Relaxed point defects in Zn4AgLiAl2O8 (Pm)

Each is one defect in a periodic cell, named by the atoms that it adds and removes. Nearby atoms may have rearranged, and its site needn't be the most stable one. Unless it was free, the lattice is the bulk crystal's, which may come from another functional.

O in place of one Ag atom (Ag3Al8Li4O33Zn16, charge +1), loosely relaxed in r2SCAN:
64
Lattice="-5.437 -6.5586 5.1707 5.437 -6.5586 -5.1707 5.4513 -6.5586 5.2427" pbc="T T T"
O 4.456 -6.595 -3.439
Zn 3.648 -4.974 -2.664
Zn 3.661 -8.205 -2.561
O 1.163 -9.841 -0.853
O 6.868 -9.84 -0.914
O 1.234 -3.28 -0.928
O 3.613 -7.914 -0.653
O 3.613 -5.21 -0.699
O 3.615 -11.763 -0.649
O 9.065 -11.806 -0.635
O 0.759 -6.574 -0.611
Zn 1.762 -4.97 -0.051
Zn 1.802 -11.492 -0.024
Zn 7.165 -11.514 -0.028
Zn 1.804 -8.188 -0.027
Al 4.523 -6.571 -0.014
O 4.459 -9.839 0.911
O -0.982 -6.526 1.732
O 4.476 -13.133 1.765
O 4.473 -6.544 1.762
O 1.763 -14.903 1.913
O 1.763 -4.776 1.913
O 7.225 -14.922 2.005
O 1.722 -11.333 1.956
O 7.21 -11.341 1.953
O 1.718 -8.345 1.955
O -0.768 -9.839 2.251
O 4.694 -9.839 2.329
O -0.724 -3.281 2.259
Li 0.859 -13.128 2.532
Zn -1.789 -8.146 2.512
Li 0.858 -6.549 2.531
Zn 3.626 -14.744 2.575
Li 6.344 -13.139 2.585
Zn 3.541 -11.629 2.574
Al 0.981 -9.839 2.589
Al 6.538 -9.839 2.572
Zn 3.536 -8.047 2.572
Zn -1.776 -4.913 2.605
Zn 3.626 -4.933 2.573
Al 1.027 -3.28 2.565
O 1.284 -9.838 4.329
O 3.625 -14.432 4.537
O 3.641 -11.752 4.519
O -1.82 -7.908 4.474
O 3.641 -7.927 4.517
O 0.757 -13.1 4.591
O 0.758 -6.58 4.593
O -4.677 -6.547 4.558
Zn 1.724 -14.725 5.144
Zn -3.673 -8.148 5.119
Ag 4.363 -16.398 5.158
Al 4.547 -13.099 5.206
Zn 1.786 -11.522 5.208
Ag -0.927 -9.842 5.192
Ag 4.517 -9.839 5.25
Zn 1.787 -8.158 5.21
Al 4.548 -6.582 5.205
Al -0.911 -6.549 5.161
O 1.772 -14.896 7.125
O 1.789 -11.314 7.175
O -0.739 -9.838 7.481
Li 0.904 -13.097 7.752
Al 1.01 -9.84 7.801

O in place of one Ag atom (Ag3Al8Li4O33Zn16, charge -1), loosely relaxed in r2SCAN:
64
Lattice="-5.437 -6.5586 5.1707 5.437 -6.5586 -5.1707 5.4513 -6.5586 5.2427" pbc="T T T"
O 4.409 -6.582 -3.504
Zn 3.604 -4.949 -2.689
Zn 3.637 -8.195 -2.588
O 1.382 -3.224 -0.988
O 1.25 -9.825 -0.896
O 6.751 -9.818 -0.912
O 9.02 -11.783 -0.687
O 3.619 -7.942 -0.681
O 3.585 -5.219 -0.743
O 3.648 -11.721 -0.645
O 0.719 -6.559 -0.626
Zn 1.824 -11.494 -0.064
Zn 7.155 -11.481 -0.053
Zn 1.812 -8.159 -0.056
Al 4.486 -6.572 -0.07
Zn 1.736 -4.927 -0.098
O 4.86 -9.387 1.548
O -0.956 -6.551 1.748
O 4.472 -6.458 1.704
O 4.463 -13.194 1.752
O 1.741 -14.89 1.908
O 1.683 -11.368 1.927
O 7.19 -11.302 1.915
O 1.732 -8.357 1.927
O 1.739 -4.741 1.888
O 7.211 -14.911 1.954
O -0.749 -3.271 2.216
O -0.739 -9.841 2.328
Li 0.801 -13.138 2.494
Al 6.434 -9.795 2.514
Zn 3.619 -8.083 2.455
Li 0.874 -6.552 2.525
Zn 3.61 -4.91 2.545
Zn 3.614 -14.78 2.588
Li 6.31 -13.096 2.552
Zn 3.456 -11.777 2.62
Al 1.011 -9.849 2.579
Zn -1.787 -8.161 2.557
Zn -1.775 -4.923 2.606
Al 0.984 -3.262 2.557
O 4.642 -10.252 2.83
O 1.318 -9.847 4.309
O 3.639 -7.923 4.418
O 3.62 -14.509 4.536
O 0.725 -13.115 4.541
O -1.797 -7.902 4.499
O -4.702 -6.531 4.525
O 3.535 -11.85 4.584
O 0.754 -6.571 4.576
Zn 1.818 -8.152 5.148
Zn -3.658 -8.121 5.101
Al 4.502 -6.569 5.132
Al -0.919 -6.53 5.146
Zn 1.731 -14.728 5.152
Al 4.506 -13.155 5.218
Zn 1.717 -11.534 5.216
Ag -0.912 -9.875 5.206
Ag 4.591 -9.894 5.222
Ag 4.523 -16.448 5.287
O 1.829 -14.855 7.129
O 1.778 -11.316 7.174
O -0.727 -9.835 7.496
Li 0.895 -13.092 7.718
Al 1.019 -9.826 7.781

O in place of one Ag atom (Ag3Al8Li4O33Zn16, charge -3), loosely relaxed in r2SCAN:
64
Lattice="-5.437 -6.5586 5.1707 5.437 -6.5586 -5.1707 5.4513 -6.5586 5.2427" pbc="T T T"
O 4.386 -6.551 -3.513
Zn 3.599 -8.173 -2.667
Zn 3.512 -4.979 -2.577
O 1.5 -3.266 -1.09
O 6.884 -9.854 -1.022
O 1.172 -9.876 -0.888
O 3.457 -8.04 -0.792
O 3.625 -11.765 -0.674
O 9.064 -11.731 -0.675
O 3.609 -5.475 -0.68
Zn 1.77 -4.968 -0.16
Zn 7.193 -11.47 -0.064
Al 4.531 -13.077 0.021
Zn 1.815 -11.515 -0.045
Zn 1.723 -8.184 -0.047
Al 4.568 -7.011 0.11
O 5.299 -8.619 1.026
O 4.446 -13.111 1.795
O -0.898 -6.564 1.784
O 4.374 -6.416 1.808
O 1.701 -4.753 1.828
O 1.716 -14.879 1.853
O 7.148 -14.911 1.943
O 1.74 -11.377 1.944
O 7.132 -11.222 1.869
O 1.764 -8.403 1.936
O -0.763 -3.277 2.189
O -0.715 -9.925 2.366
Al 6.303 -9.633 2.379
Zn 3.778 -8.298 2.446
Li 0.787 -13.122 2.52
Li 0.942 -6.553 2.516
Zn 3.567 -4.863 2.543
Al 0.984 -3.264 2.495
Zn 3.561 -14.712 2.598
Li 6.275 -13.049 2.57
Al 1.034 -9.884 2.599
Zn -1.801 -4.943 2.571
Zn 3.573 -11.597 2.705
Zn -1.663 -8.2 2.67
O 4.628 -10.05 2.919
O 1.282 -9.855 4.335
O 3.572 -14.495 4.545
O 0.701 -13.147 4.501
O 3.594 -7.883 4.453
O -4.697 -6.556 4.54
O 6.106 -13.136 4.603
O -1.701 -7.966 4.626
O 0.755 -6.55 4.586
O 3.473 -11.85 4.675
Zn -3.643 -8.18 5.029
Zn 1.803 -8.162 5.136
Al 4.495 -6.552 5.125
Zn 1.657 -14.789 5.232
Zn 1.626 -11.586 5.211
Ag -1.011 -10.106 5.191
Ag 4.698 -9.875 5.212
Al 4.457 -13.155 5.252
Ag 4.462 -16.372 5.357
O 2.019 -14.78 7.247
O 1.738 -11.307 7.18
O -0.774 -9.765 7.484
Li 0.859 -13.14 7.703
Al 0.963 -9.823 7.786

O in place of one Ag atom (Ag3Al8Li4O33Zn16, charge -2, atomic moments summing to 0.9 μB), loosely relaxed in r2SCAN:
64
Lattice="-5.437 -6.5586 5.1707 5.437 -6.5586 -5.1707 5.4513 -6.5586 5.2427" pbc="T T T"
O 4.398 -6.556 -3.501
Zn 3.609 -8.188 -2.668
Zn 3.539 -4.976 -2.61
O 6.821 -9.852 -1.02
O 1.374 -3.246 -1.023
O 1.171 -9.868 -0.884
O 3.496 -8.051 -0.781
O 3.633 -11.758 -0.673
O 9.035 -11.756 -0.673
O 3.615 -5.443 -0.7
Zn 1.789 -4.978 -0.153
Zn 1.818 -11.507 -0.051
Zn 1.741 -8.185 -0.054
Al 4.535 -13.078 0.015
Zn 7.173 -11.455 -0.045
Al 4.536 -6.93 0.074
O 5.313 -8.7 1.102
O 4.453 -13.118 1.792
O -0.897 -6.555 1.778
O 4.368 -6.43 1.793
O 1.711 -4.747 1.823
O 1.72 -14.876 1.857
O 7.159 -14.913 1.949
O 1.735 -11.379 1.942
O 7.131 -11.214 1.906
O 1.769 -8.394 1.935
O -0.761 -3.282 2.073
O -0.707 -9.914 2.359
Al 6.317 -9.638 2.413
Li 0.79 -13.131 2.53
Zn 3.74 -8.232 2.455
Li 0.94 -6.539 2.517
Zn 3.569 -4.864 2.549
Al 0.978 -3.262 2.477
Zn 3.565 -14.721 2.6
Li 6.288 -13.078 2.568
Al 1.041 -9.878 2.596
Zn -1.794 -4.934 2.576
Zn 3.549 -11.633 2.671
Zn -1.639 -8.185 2.653
O 4.576 -10.021 2.916
O 1.31 -9.861 4.332
O 0.712 -13.166 4.545
O 3.627 -7.921 4.487
O -4.7 -6.545 4.533
O 3.552 -14.494 4.553
O 6.117 -13.137 4.6
O -1.704 -7.964 4.61
O 0.763 -6.551 4.594
O 3.498 -11.846 4.663
Zn -3.623 -8.14 5.042
Ag 4.629 -9.933 5.097
Zn 1.797 -8.156 5.145
Al 4.5 -6.551 5.138
Al 4.471 -13.172 5.25
Zn 1.634 -11.584 5.221
Ag -0.989 -10.079 5.189
Ag 4.458 -16.391 5.338
Zn 1.657 -14.812 5.25
O 1.746 -11.308 7.182
O 2.024 -14.798 7.269
O -0.772 -9.775 7.487
Li 0.878 -13.121 7.725
Al 0.968 -9.823 7.788

O in place of one Zn atom (Ag4Al8Li4O33Zn15, charge +2), loosely relaxed in r2SCAN:
64
Lattice="-5.437 -6.5586 5.1707 5.437 -6.5586 -5.1707 5.4513 -6.5586 5.2427" pbc="T T T"
O 4.488 -6.542 -3.404
Zn 3.697 -8.16 -2.613
Zn 3.677 -4.936 -2.577
O 3.573 -11.917 -0.791
O 1.164 -9.837 -0.807
O 6.705 -9.833 -0.849
O 1.061 -3.3 -0.814
O 3.662 -7.895 -0.667
O 9.106 -11.835 -0.612
O 0.818 -6.558 -0.608
O 3.69 -5.105 -0.607
Zn 1.831 -8.128 -0.062
Zn 1.79 -11.544 -0.037
Ag 4.445 -9.915 -0.038
Al 4.581 -6.516 0.007
Zn 1.817 -4.944 -0.018
Al 10.075 -13.126 0.09
Zn 7.21 -11.494 0.064
O 4.458 -13.119 1.737
O -0.951 -6.614 1.771
O 4.472 -6.576 1.788
O 1.75 -14.917 1.938
O 1.783 -11.296 1.908
O 1.796 -8.296 1.87
O 7.215 -14.891 2.023
O 7.232 -11.312 2.029
O 1.754 -4.775 1.962
O -0.732 -9.854 2.085
O -0.767 -3.293 2.121
O 4.672 -9.847 2.303
Al 1.013 -9.787 2.43
Zn -1.733 -4.967 2.449
Zn 3.633 -8.161 2.526
Zn 3.566 -14.647 2.578
Li 0.914 -13.078 2.586
Li 6.328 -13.06 2.612
Zn 3.6 -11.55 2.589
Zn -1.756 -8.237 2.579
Li 0.927 -6.564 2.553
Zn 3.606 -5.005 2.565
Al 0.985 -3.281 2.55
Al 6.364 -16.271 2.723
Al 6.422 -9.853 2.652
O 1.296 -9.506 4.14
O 0.726 -13.291 4.488
O 3.79 -11.8 4.528
O 3.664 -14.424 4.564
O -1.616 -8.203 4.611
O 3.705 -7.895 4.575
O -4.607 -6.623 4.578
O 0.77 -6.495 4.605
Ag 4.101 -9.883 4.915
Ag 4.195 -16.403 5.03
Zn -3.597 -8.243 5.148
Al -0.902 -6.631 5.14
Zn 1.766 -14.674 5.24
Zn 1.834 -7.997 5.242
Al 4.628 -13.131 5.253
Ag -0.322 -9.883 5.325
O 0.969 -11.406 5.916
O 1.8 -14.942 7.217
O 1.594 -11.304 7.269
O -0.818 -9.801 7.505
Li 0.852 -13.223 7.796

O in place of one Zn atom (Ag4Al8Li4O33Zn15, charge -2), loosely relaxed in r2SCAN:
64
Lattice="-5.437 -6.5586 5.1707 5.437 -6.5586 -5.1707 5.4513 -6.5586 5.2427" pbc="T T T"
O 4.448 -6.63 -3.433
Zn 3.665 -8.235 -2.559
Zn 3.681 -4.995 -2.639
O 3.669 -11.822 -0.911
O 1.254 -9.828 -0.903
O 1.438 -3.286 -0.912
O 6.746 -9.809 -0.846
O 3.594 -5.312 -0.7
O 9.113 -11.694 -0.575
O 3.651 -8.033 -0.595
O 0.772 -6.569 -0.599
Zn 1.846 -11.59 -0.347
Zn 7.222 -11.491 0.005
Zn 1.787 -8.196 0.009
Al 4.494 -6.628 0.018
Zn 1.784 -4.977 -0.007
Ag 4.414 -10.184 0.326
O 1.237 -11.414 1.506
O 4.655 -13.226 1.651
O -0.771 -6.713 1.801
O 4.415 -6.506 1.781
O 1.766 -14.888 1.958
O 7.241 -14.904 2.027
O 7.269 -11.293 1.968
O 1.79 -8.454 1.975
O 1.788 -4.748 1.962
Zn -1.764 -4.973 2.218
O 4.899 -9.547 2.292
O -0.704 -3.282 2.253
O -0.707 -9.892 2.42
Zn 3.673 -14.574 2.536
Li 0.958 -13.107 2.581
Li 6.285 -13.047 2.581
Al 6.573 -9.775 2.596
Zn -1.692 -8.205 2.607
Zn 3.643 -8.162 2.599
Li 0.973 -6.603 2.567
Zn 3.671 -4.894 2.634
Al 1.018 -3.262 2.595
O 2.193 -11.431 2.72
Al 1.077 -9.938 2.679
O 3.629 -14.365 4.497
O 1.171 -9.748 4.452
O -1.819 -7.917 4.526
O 3.55 -7.828 4.533
O 0.803 -6.514 4.518
O 0.726 -13.147 4.646
Ag 4.652 -9.715 5.046
Zn 1.751 -11.503 5.125
Al -0.875 -6.554 5.104
Zn 1.815 -14.703 5.179
O 3.654 -11.654 5.234
Zn -3.654 -8.14 5.164
Al 4.524 -6.546 5.21
Al 4.571 -13.112 5.278
Ag -1.027 -9.918 5.284
Zn 1.747 -8.092 5.251
Ag 4.554 -16.269 5.366
O 1.927 -14.865 7.14
O 1.669 -11.34 7.198
O -0.764 -9.777 7.56
Li 0.875 -13.145 7.688
Al 0.989 -9.813 7.779
O 0.721 -13.185 9.705

O in place of one Zn atom (Ag4Al8Li4O33Zn15, charge -4), loosely relaxed in r2SCAN:
64
Lattice="-5.437 -6.5586 5.1707 5.437 -6.5586 -5.1707 5.4513 -6.5586 5.2427" pbc="T T T"
O 4.354 -6.59 -3.429
Zn 3.569 -8.227 -2.651
Zn 3.532 -4.985 -2.515
O 1.727 -3.326 -1.082
O 6.949 -9.857 -0.984
O 3.503 -11.928 -0.85
O 1.148 -9.877 -0.825
O 3.452 -8.041 -0.744
O 9.093 -11.709 -0.59
O 0.667 -6.544 -0.597
O 3.639 -5.48 -0.607
Zn 1.796 -4.978 -0.082
Zn 1.725 -11.581 -0.001
Zn 7.19 -11.511 -0.026
Ag 4.375 -10.225 0.022
Zn 1.684 -8.179 -0.001
Al 4.545 -6.945 0.132
O 5.341 -8.686 0.962
O 4.545 -13.173 1.733
O 1.709 -14.897 1.89
O 1.541 -11.465 1.887
O 7.165 -11.209 1.895
O -0.748 -6.765 1.874
O 4.326 -6.525 1.87
O 1.728 -4.789 1.893
O 7.148 -15.012 1.984
O 1.784 -8.472 1.958
Zn -1.878 -5.056 2.293
O -0.739 -3.313 2.275
O -0.743 -9.945 2.377
Li 0.822 -13.108 2.546
Al 6.378 -9.633 2.476
Al 1.019 -3.286 2.533
Zn 3.576 -14.576 2.573
Li 6.107 -12.818 2.641
Al 1.028 -9.972 2.588
Zn 3.728 -8.353 2.602
Li 0.996 -6.645 2.591
Zn 3.595 -4.911 2.618
Al 6.328 -16.416 2.685
Zn -1.679 -8.256 2.732
O 4.761 -9.884 3.11
O 1.245 -9.888 4.336
O 3.546 -14.333 4.532
O 0.701 -13.147 4.557
O 3.469 -7.844 4.565
O -4.765 -6.637 4.562
O 0.741 -6.554 4.559
O -1.736 -8.015 4.662
Zn -3.675 -8.223 5.073
Zn 1.641 -11.579 5.226
Zn 1.69 -8.199 5.202
Al -0.924 -6.569 5.183
Al 4.452 -6.574 5.213
Zn 1.71 -14.756 5.267
Ag -0.987 -10.086 5.275
Ag 4.793 -9.765 5.273
Ag 4.391 -16.257 5.364
Al 4.498 -13.121 5.363
O 3.535 -11.695 5.431
O 1.992 -14.727 7.302
O 1.542 -11.379 7.264
O -0.85 -9.764 7.58
Li 0.82 -13.144 7.791

O in place of one Zn atom (Ag4Al8Li4O33Zn15, charge +1, atomic moments summing to 0.9 μB), loosely relaxed in r2SCAN:
64
Lattice="-5.437 -6.5586 5.1707 5.437 -6.5586 -5.1707 5.4513 -6.5586 5.2427" pbc="T T T"
O 4.472 -6.538 -3.428
Zn 3.691 -8.157 -2.611
Zn 3.663 -4.947 -2.568
O 6.703 -9.83 -0.872
O 3.558 -11.936 -0.801
O 1.268 -9.835 -0.841
O 1.111 -3.298 -0.834
O 3.647 -7.892 -0.678
O 9.076 -11.806 -0.642
O 0.792 -6.568 -0.616
O 3.682 -5.114 -0.603
Zn 1.833 -8.12 -0.056
Zn 1.792 -11.546 -0.033
Zn 7.226 -11.467 0.041
Ag 4.469 -9.936 -0.01
Al 4.568 -6.529 0.003
Zn 1.803 -4.955 -0.03
Al 10.033 -13.098 0.057
O 4.447 -13.116 1.741
O -0.965 -6.621 1.754
O 4.459 -6.58 1.784
O 1.737 -14.917 1.918
O 1.783 -11.295 1.914
O 1.791 -8.301 1.875
O 1.744 -4.774 1.944
O 7.211 -14.881 2.007
O 7.226 -11.317 2.021
O -0.772 -3.298 2.146
O -0.723 -9.858 2.194
O 4.681 -9.846 2.31
Zn -1.747 -4.975 2.447
Al 1.026 -9.789 2.47
Zn 3.635 -8.169 2.542
Li 0.912 -6.56 2.544
Zn 3.557 -14.662 2.585
Li 0.901 -13.086 2.569
Li 6.319 -13.061 2.603
Zn 3.605 -11.539 2.611
Al 6.429 -9.851 2.643
Zn -1.769 -8.234 2.587
Zn 3.602 -4.991 2.569
Al 0.982 -3.282 2.55
Al 6.379 -16.271 2.709
O 1.311 -9.515 4.166
O 3.629 -14.446 4.536
O 0.704 -13.31 4.463
O 3.777 -11.791 4.534
O -1.627 -8.184 4.616
O 3.694 -7.892 4.562
O -4.634 -6.607 4.568
O 0.761 -6.482 4.599
Ag 4.143 -9.88 4.99
Zn -3.611 -8.225 5.133
Al -0.905 -6.622 5.145
Ag 4.411 -16.401 5.158
Zn 1.769 -14.693 5.211
Al 4.586 -13.155 5.225
Zn 1.834 -7.987 5.224
Ag -0.332 -9.888 5.327
O 0.981 -11.42 5.925
O 1.794 -14.932 7.207
O 1.606 -11.312 7.282
O -0.804 -9.8 7.509
Li 0.842 -13.211 7.778

O in place of one Zn atom (Ag4Al8Li4O33Zn15, charge -1, atomic moments summing to 0.9 μB), loosely relaxed in r2SCAN:
64
Lattice="-5.437 -6.5586 5.1707 5.437 -6.5586 -5.1707 5.4513 -6.5586 5.2427" pbc="T T T"
O 4.45 -6.617 -3.42
Zn 3.683 -8.238 -2.564
Zn 3.672 -4.987 -2.637
O 1.261 -9.831 -0.909
O 1.424 -3.282 -0.856
O 3.72 -11.726 -0.85
O 6.587 -9.825 -0.846
O 3.588 -5.339 -0.704
O 9.101 -11.699 -0.59
O 3.715 -8.103 -0.575
O 0.787 -6.586 -0.59
Zn 1.848 -11.592 -0.351
Zn 7.22 -11.478 -0.008
Zn 1.81 -8.203 -0.009
Al 4.517 -6.64 0.002
Zn 1.795 -4.99 0.011
Al 9.975 -13.08 0.057
Ag 4.394 -10.179 0.529
O 1.247 -11.415 1.522
O 4.657 -13.21 1.645
O -0.801 -6.701 1.806
O 4.439 -6.512 1.769
O 1.776 -14.891 1.978
O 7.26 -14.903 2.032
O 7.246 -11.278 1.969
O 1.793 -8.44 1.966
O 1.787 -4.754 1.976
O -0.712 -3.268 2.043
Zn -1.758 -4.974 2.249
O -0.712 -9.883 2.427
Zn 3.691 -14.577 2.53
O 4.84 -9.586 2.519
Li 0.974 -13.098 2.579
Li 6.295 -13.058 2.581
Zn -1.725 -8.211 2.581
Zn 3.607 -8.077 2.607
Li 0.955 -6.6 2.562
Zn 3.679 -4.885 2.613
Al 0.992 -3.266 2.564
O 2.263 -11.37 2.679
Al 1.078 -9.926 2.676
Al 6.581 -9.78 2.653
O 3.625 -14.399 4.5
O 1.191 -9.75 4.453
O -1.839 -7.866 4.492
O 0.816 -6.517 4.516
O 0.746 -13.14 4.628
O 3.59 -7.839 4.566
Ag 4.512 -9.792 4.891
Zn 1.799 -14.732 5.144
Zn 1.758 -11.508 5.119
Al -0.862 -6.543 5.095
O 3.677 -11.687 5.174
Ag -1.04 -9.891 5.244
Zn -3.643 -8.128 5.191
Al 4.585 -13.155 5.276
Zn 1.75 -8.085 5.261
Ag 4.573 -16.292 5.368
O 1.873 -14.883 7.124
O 1.706 -11.343 7.194
O -0.746 -9.783 7.526
Li 0.887 -13.137 7.687
Al 1.004 -9.817 7.77
O 0.73 -13.179 9.715

O in place of one Zn atom (Ag4Al8Li4O33Zn15, charge -3, atomic moments summing to 0.9 μB), loosely relaxed in r2SCAN:
64
Lattice="-5.437 -6.5586 5.1707 5.437 -6.5586 -5.1707 5.4513 -6.5586 5.2427" pbc="T T T"
O 4.372 -6.597 -3.433
Zn 3.586 -8.233 -2.646
Zn 3.566 -4.992 -2.569
O 6.856 -9.854 -0.967
O 1.439 -3.267 -0.956
O 3.53 -11.941 -0.842
O 1.183 -9.876 -0.832
O 3.492 -8.029 -0.732
O 9.048 -11.744 -0.585
O 0.676 -6.548 -0.598
O 3.622 -5.422 -0.642
Zn 1.801 -4.978 -0.074
Zn 1.758 -11.57 0.016
Zn 7.166 -11.491 0.013
Zn 1.704 -8.178 -0.012
Ag 4.365 -10.228 0.051
Al 4.518 -6.861 0.109
O 5.33 -8.735 1.076
O 4.556 -13.2 1.733
O 1.718 -14.89 1.907
O 1.545 -11.464 1.898
O -0.762 -6.735 1.868
O 4.319 -6.497 1.853
O 1.727 -4.775 1.894
O 7.173 -15.007 1.978
O 7.159 -11.193 1.955
O 1.78 -8.456 1.954
O -0.742 -3.307 2.157
Zn -1.863 -5.047 2.305
O -0.735 -9.94 2.374
Al 6.338 -9.634 2.498
Al 1.003 -3.276 2.524
Zn 3.583 -14.58 2.599
Li 0.842 -13.11 2.56
Li 6.131 -12.861 2.636
Al 1.038 -9.965 2.587
Zn 3.702 -8.304 2.555
Li 0.99 -6.618 2.583
Zn 3.582 -4.891 2.629
Al 6.354 -16.414 2.678
Zn -1.657 -8.248 2.702
O 4.64 -9.967 3.035
O 1.273 -9.877 4.335
O 3.529 -14.364 4.564
O 0.702 -13.156 4.593
O -1.724 -8.038 4.638
O 3.563 -7.913 4.574
O -4.751 -6.611 4.555
O 0.768 -6.561 4.572
Ag 4.687 -9.872 5.121
Zn -3.625 -8.141 5.108
Zn 1.642 -11.571 5.219
Zn 1.733 -8.188 5.198
Al -0.904 -6.595 5.184
Al 4.473 -6.571 5.213
Ag 4.427 -16.298 5.342
Zn 1.692 -14.773 5.3
Ag -0.945 -10.072 5.295
Al 4.505 -13.143 5.352
O 3.552 -11.701 5.362
O 1.58 -11.376 7.249
O 1.995 -14.763 7.338
O -0.831 -9.768 7.595
Li 0.837 -13.131 7.79

O in place of one Al atom (Ag4Al7Li4O33Zn16, charge +1, atomic moments summing to 1.8 μB), loosely relaxed in r2SCAN:
64
Lattice="-5.437 -6.5586 5.1707 5.437 -6.5586 -5.1707 5.4513 -6.5586 5.2427" pbc="T T T"
O 4.442 -6.583 -3.419
Al 6.436 -9.836 -2.559
Zn 3.627 -8.199 -2.618
Zn 3.504 -5.095 -2.579
O 1.134 -9.869 -0.961
O 1.333 -3.288 -0.857
O 6.689 -9.821 -0.823
O 3.591 -11.761 -0.737
O 9.138 -11.64 -0.58
O 3.583 -7.965 -0.636
O 3.591 -5.269 -0.598
O 0.754 -6.601 -0.544
Zn 1.761 -11.529 -0.058
Zn 1.745 -8.223 -0.08
Al 4.515 -13.066 0.006
Zn 7.255 -11.469 0.024
Al 4.501 -6.619 0.036
Zn 1.74 -4.973 0.041
Al 9.976 -13.06 0.051
Ag 4.528 -9.901 0.137
O -1.017 -6.551 1.731
O 4.516 -13.15 1.776
O 4.444 -6.554 1.806
O 1.895 -11.685 1.85
O 1.766 -14.924 1.976
O 7.192 -14.903 1.953
O 7.11 -11.383 1.993
O 1.749 -4.778 2.005
O 1.867 -8.33 2.118
O -0.746 -3.274 2.304
O 4.716 -9.866 2.423
O -1.271 -9.844 2.522
Zn -1.835 -4.912 2.487
Zn 3.657 -14.757 2.576
Li 0.857 -13.16 2.562
Li 6.292 -13.121 2.593
Zn 3.67 -11.532 2.559
Al 6.479 -9.854 2.649
O 1.274 -9.561 2.645
Zn -1.959 -8.036 2.592
Li 0.8 -6.465 2.599
Zn 3.65 -4.902 2.612
Zn 3.829 -8.17 2.686
O 1.435 -9.662 4.074
O 3.611 -11.834 4.51
O -4.704 -6.569 4.519
O 3.698 -14.609 4.567
O 0.724 -13.141 4.598
O -1.83 -7.875 4.568
O 3.635 -7.861 4.592
O 0.74 -6.484 4.574
Ag -0.966 -9.853 4.842
Zn 1.776 -11.561 5.06
Zn 1.816 -14.722 5.182
Al 4.51 -13.179 5.2
Zn -3.699 -8.14 5.19
Zn 1.803 -7.982 5.198
Ag 4.541 -9.881 5.252
Ag 4.806 -16.407 5.717
O 1.751 -11.281 7.02
O 1.65 -14.871 7.153
O -0.759 -9.844 7.206
Li 0.864 -13.098 7.729
Al 0.954 -9.835 7.679

O in place of one Al atom (Ag4Al7Li4O33Zn16, charge -1), loosely relaxed in r2SCAN:
64
Lattice="-5.437 -6.5586 5.1707 5.437 -6.5586 -5.1707 5.4513 -6.5586 5.2427" pbc="T T T"
O 4.456 -6.604 -3.462
Zn 3.728 -8.24 -2.667
Zn 3.485 -5.156 -2.579
O 6.677 -9.852 -0.821
O 1.333 -3.303 -0.827
O 3.686 -11.731 -0.708
O 3.727 -8.001 -0.709
O 3.524 -5.35 -0.611
O 9.225 -11.526 -0.478
Zn 1.784 -8.134 -0.502
Zn 1.791 -11.545 -0.149
Al 4.525 -13.087 0.017
Zn 7.277 -11.493 0.015
Al 4.53 -6.628 0.033
Zn 1.715 -5.003 0.08
Ag 4.522 -9.885 0.228
Ag -0.313 -9.928 0.68
O 1.993 -7.978 1.559
O 1.808 -11.71 1.743
O -1.016 -6.551 1.679
O 4.509 -13.164 1.779
O 4.492 -6.551 1.805
O 1.771 -14.958 1.985
O 7.111 -11.368 1.985
O 1.786 -4.813 2.037
O 0.858 -8.713 2.115
O 7.25 -14.784 2.207
O -0.699 -3.33 2.222
Li 0.9 -13.122 2.527
Zn 3.493 -11.536 2.53
O 4.684 -9.867 2.504
Zn -1.851 -8.103 2.544
Li 0.823 -6.622 2.518
Zn -1.785 -4.956 2.527
Zn 3.673 -14.766 2.605
Li 6.259 -13.073 2.575
O -1.158 -9.944 2.603
Zn 3.679 -8.185 2.573
Al 1.024 -3.316 2.611
Al 6.457 -9.867 2.683
Zn 3.698 -4.918 2.659
O 6.53 -16.434 4.199
O 3.569 -11.813 4.5
O -1.857 -7.846 4.516
O 3.52 -7.77 4.488
O 3.695 -14.615 4.576
O 0.757 -13.169 4.623
O 6.146 -13.07 4.565
O 0.766 -6.51 4.603
Ag -1.013 -9.893 4.85
Zn 1.837 -14.756 5.186
Al 4.488 -13.162 5.151
Zn 1.782 -11.612 5.235
Ag 4.472 -9.801 5.18
Zn -3.686 -8.13 5.208
Al 4.531 -6.505 5.186
Zn 1.755 -8.061 5.266
O 1.147 -9.829 5.457
O 1.708 -14.937 7.161
O -0.81 -9.861 7.249
O 1.787 -11.496 7.298
Al 0.995 -9.869 7.423
Li 0.895 -13.17 7.768
O 0.718 -13.194 9.723
